Relaxed surfaces of Ru2GaAs (P21)

Miller indices refer to the conventional cell with roughly a = 4.8 Å, b = 4.8 Å, c = 4.8 Å, beta = 89.5°. A slab's termination, or an adsorbate's site, needn't be the most stable one. Unless it was free, the lattice is the bulk crystal's, which may come from another functional.

A (100) slab (4 As, 4 Ga and 8 Ru atoms), relaxed in r2SCAN+rVV10:
16
Lattice="4.8075 0 0 0 4.8402 0 0 0 22.986" pbc="T T F"
As 0.617 3.954 7.385
Ru 3.041 3.261 7.456
Ga 3.043 0.863 8.166
Ru 0.706 1.716 8.446
Ru 4.499 4.182 9.659
Ga 2.199 3.179 9.811
As 4.604 1.547 10.644
Ru 2.05 0.61 10.882
Ru 3.375 3.03 12.104
As 0.821 3.967 12.342
Ga 3.226 0.759 13.175
Ru 0.926 1.762 13.327
Ru 4.719 4.136 14.54
Ga 2.382 3.283 14.82
Ru 2.385 0.841 15.53
As 0.001 1.534 15.601

A (100) slab with C added as an adsorbate (8 As, 1 C, 8 Ga and 16 Ru atoms), relaxed in r2SCAN+rVV10 with the first 20 atoms held:
33
Lattice="4.8075 4.8402 0 -4.8075 4.8402 0 0 0 22.986" pbc="T T F"
As 0.617 3.954 6.135
As 0.617 8.794 6.135
Ru -1.767 3.261 6.206
Ru 3.041 3.261 6.206
Ga -1.765 5.704 6.916
Ga 3.043 5.704 6.916
Ru 0.706 1.716 7.196
Ru 0.706 6.556 7.196
Ru -0.308 4.182 8.409
Ru -0.308 9.022 8.409
Ga -2.608 3.179 8.561
Ga 2.199 3.179 8.561
As -0.203 1.547 9.394
As -0.203 6.387 9.394
Ru -2.757 5.45 9.632
Ru 2.05 5.45 9.632
Ru -1.433 3.03 10.854
Ru -1.433 7.87 10.854
As 0.821 3.967 11.092
As 0.821 8.807 11.092
Ga 3.293 5.547 11.9
Ga -1.583 5.631 11.901
Ru 0.988 6.599 12.086
Ru 0.886 1.747 12.159
Ru -0.051 4.243 13.296
Ru -0.06 8.759 13.395
Ga -2.239 3.171 13.465
Ga 2.298 3.371 13.511
C -3.52 4.74 14.319
Ru 2.604 5.651 14.279
Ru -2.163 5.923 14.335
As -0.02 1.973 14.478
As 0.34 6.382 14.508

A (100) slab with C added as an adsorbate (8 As, 1 C, 8 Ga and 16 Ru atoms), relaxed in r2SCAN+rVV10 with the first 20 atoms held:
33
Lattice="4.8075 4.8402 0 -4.8075 4.8402 0 0 0 22.986" pbc="T T F"
As 0.617 3.954 6.135
As 0.617 8.794 6.135
Ru -1.767 3.261 6.206
Ru 3.041 3.261 6.206
Ga -1.765 5.704 6.916
Ga 3.043 5.704 6.916
Ru 0.706 1.716 7.196
Ru 0.706 6.556 7.196
Ru -0.308 4.182 8.409
Ru -0.308 9.022 8.409
Ga -2.608 3.179 8.561
Ga 2.199 3.179 8.561
As -0.203 1.547 9.394
As -0.203 6.387 9.394
Ru -2.757 5.45 9.632
Ru 2.05 5.45 9.632
Ru -1.433 3.03 10.854
Ru -1.433 7.87 10.854
As 0.821 3.967 11.092
As 0.821 8.807 11.092
Ga -1.567 5.504 11.859
Ga 3.198 5.628 11.938
Ru 0.974 1.758 12.071
Ru 0.804 6.619 12.222
Ru -0.061 4.039 13.337
Ru -0.111 8.941 13.307
Ga -2.447 3.276 13.632
Ga 2.33 3.347 13.583
C -0.598 7.02 13.605
Ru 2.485 5.685 14.338
Ru -2.042 5.823 14.28
As 0.194 1.505 14.405
As 0.287 5.547 15.205

A (100) slab with C added as an adsorbate (8 As, 1 C, 8 Ga and 16 Ru atoms), relaxed in r2SCAN+rVV10 with the first 20 atoms held:
33
Lattice="4.8075 4.8402 0 -4.8075 4.8402 0 0 0 22.986" pbc="T T F"
As 0.617 3.954 6.135
As 0.617 8.794 6.135
Ru -1.767 3.261 6.206
Ru 3.041 3.261 6.206
Ga -1.765 5.704 6.916
Ga 3.043 5.704 6.916
Ru 0.706 1.716 7.196
Ru 0.706 6.556 7.196
Ru -0.308 4.182 8.409
Ru -0.308 9.022 8.409
Ga -2.608 3.179 8.561
Ga 2.199 3.179 8.561
As -0.203 1.547 9.394
As -0.203 6.387 9.394
Ru -2.757 5.45 9.632
Ru 2.05 5.45 9.632
Ru -1.433 3.03 10.854
Ru -1.433 7.87 10.854
As 0.821 3.967 11.092
As 0.821 8.807 11.092
Ga -1.621 5.576 11.914
Ga 3.196 5.62 12.023
Ru 0.88 1.772 12.079
Ru 0.883 6.593 12.093
Ru -0.063 4.087 13.304
Ru -0.078 8.958 13.298
Ga 2.475 3.198 13.59
Ga -2.375 3.144 13.652
C 0.517 2.233 13.971
Ru -2.533 5.612 14.272
Ru 2.244 5.542 14.368
As -0.082 6.34 14.372
As -0.168 0.867 15.132

A (100) slab with C added as an adsorbate (8 As, 1 C, 8 Ga and 16 Ru atoms), relaxed in r2SCAN+rVV10 with the first 20 atoms held:
33
Lattice="4.8075 4.8402 0 -4.8075 4.8402 0 0 0 22.986" pbc="T T F"
As 0.617 3.954 6.135
As 0.617 8.794 6.135
Ru -1.767 3.261 6.206
Ru 3.041 3.261 6.206
Ga -1.765 5.704 6.916
Ga 3.043 5.704 6.916
Ru 0.706 1.716 7.196
Ru 0.706 6.556 7.196
Ru -0.308 4.182 8.409
Ru -0.308 9.022 8.409
Ga -2.608 3.179 8.561
Ga 2.199 3.179 8.561
As -0.203 1.547 9.394
As -0.203 6.387 9.394
Ru -2.757 5.45 9.632
Ru 2.05 5.45 9.632
Ru -1.433 3.03 10.854
Ru -1.433 7.87 10.854
As 0.821 3.967 11.092
As 0.821 8.807 11.092
Ga -1.558 5.577 11.935
Ga 3.242 5.578 11.888
Ru 0.936 1.748 12.033
Ru 0.981 6.631 12.08
Ru -0.057 4.085 13.318
Ru -0.12 8.974 13.301
Ga -2.399 3.234 13.587
Ga 2.387 3.223 13.582
As -0.004 1.593 14.288
Ru -2.481 5.615 14.288
As -0.133 6.388 14.276
Ru 2.276 5.579 14.56
C 2.37 5.466 16.199

A (100) slab (8 As, 8 Ga and 16 Ru atoms), relaxed in r2SCAN+rVV10 with the first 20 atoms held:
32
Lattice="4.8075 4.8402 0 -4.8075 4.8402 0 0 0 22.986" pbc="T T F"
As 0.617 3.954 6.135
As 0.617 8.794 6.135
Ru -1.767 3.261 6.206
Ru 3.041 3.261 6.206
Ga -1.765 5.704 6.916
Ga 3.043 5.704 6.916
Ru 0.706 1.716 7.196
Ru 0.706 6.556 7.196
Ru -0.308 4.182 8.409
Ru -0.308 9.022 8.409
Ga -2.608 3.179 8.561
Ga 2.199 3.179 8.561
As -0.203 1.547 9.394
As -0.203 6.387 9.394
Ru -2.757 5.45 9.632
Ru 2.05 5.45 9.632
Ru -1.433 3.03 10.854
Ru -1.433 7.87 10.854
As 0.821 3.967 11.092
As 0.821 8.807 11.092
Ga -1.579 5.598 11.924
Ga 3.226 5.599 11.925
Ru 0.928 1.761 12.074
Ru 0.925 6.601 12.074
Ru -0.09 4.128 13.292
Ru -0.088 8.975 13.292
Ga -2.429 3.282 13.572
Ga 2.383 3.283 13.57
As 0.006 1.537 14.348
Ru -2.419 5.682 14.279
Ru 2.389 5.682 14.28
As 0.005 6.367 14.348

A (100) slab (8 As, 8 Ga and 16 Ru atoms), relaxed in HSE06+D4 with the first 20 atoms held:
32
Lattice="4.8075 4.8402 0 -4.8075 4.8402 0 0 0 22.986" pbc="T T F"
As 0.617 3.954 6.135
As 0.617 8.794 6.135
Ru -1.767 3.261 6.206
Ru 3.041 3.261 6.206
Ga -1.765 5.704 6.916
Ga 3.043 5.704 6.916
Ru 0.706 1.716 7.196
Ru 0.706 6.556 7.196
Ru -0.308 4.182 8.409
Ru -0.308 9.022 8.409
Ga -2.608 3.179 8.561
Ga 2.199 3.179 8.561
As -0.203 1.547 9.394
As -0.203 6.387 9.394
Ru -2.757 5.45 9.632
Ru 2.05 5.45 9.632
Ru -1.433 3.03 10.854
Ru -1.433 7.87 10.854
As 0.821 3.967 11.092
As 0.821 8.807 11.092
Ga -1.574 5.596 11.89
Ga 3.233 5.596 11.89
Ru 0.934 1.763 12.026
Ru 0.934 6.603 12.026
Ru -0.083 4.111 13.282
Ru -0.083 8.951 13.282
Ga -2.426 3.304 13.484
Ga 2.382 3.304 13.484
As 0.036 1.518 14.239
As 0.036 6.358 14.239
Ru -2.402 5.72 14.263
Ru 2.405 5.72 14.263

A (100) slab with C added as an adsorbate (8 As, 1 C, 8 Ga and 16 Ru atoms), relaxed in HSE06+D4 with the first 20 atoms held:
33
Lattice="4.8075 4.8402 0 -4.8075 4.8402 0 0 0 22.986" pbc="T T F"
As 0.617 3.954 6.135
As 0.617 8.794 6.135
Ru -1.767 3.261 6.206
Ru 3.041 3.261 6.206
Ga -1.765 5.704 6.916
Ga 3.043 5.704 6.916
Ru 0.706 1.716 7.196
Ru 0.706 6.556 7.196
Ru -0.308 4.182 8.409
Ru -0.308 9.022 8.409
Ga -2.608 3.179 8.561
Ga 2.199 3.179 8.561
As -0.203 1.547 9.394
As -0.203 6.387 9.394
Ru -2.757 5.45 9.632
Ru 2.05 5.45 9.632
Ru -1.433 3.03 10.854
Ru -1.433 7.87 10.854
As 0.821 3.967 11.092
As 0.821 8.807 11.092
Ga 3.285 5.547 11.869
Ga -1.578 5.627 11.878
Ru 0.976 6.592 12.028
Ru 0.892 1.745 12.096
Ru -0.07 4.227 13.27
Ga -2.247 3.133 13.391
Ga 2.303 3.38 13.412
Ru -0.053 8.762 13.363
C -3.514 4.736 14.263
Ru 2.559 5.636 14.253
Ru -2.209 5.952 14.323
As -0.031 1.924 14.359
As 0.3 6.384 14.387
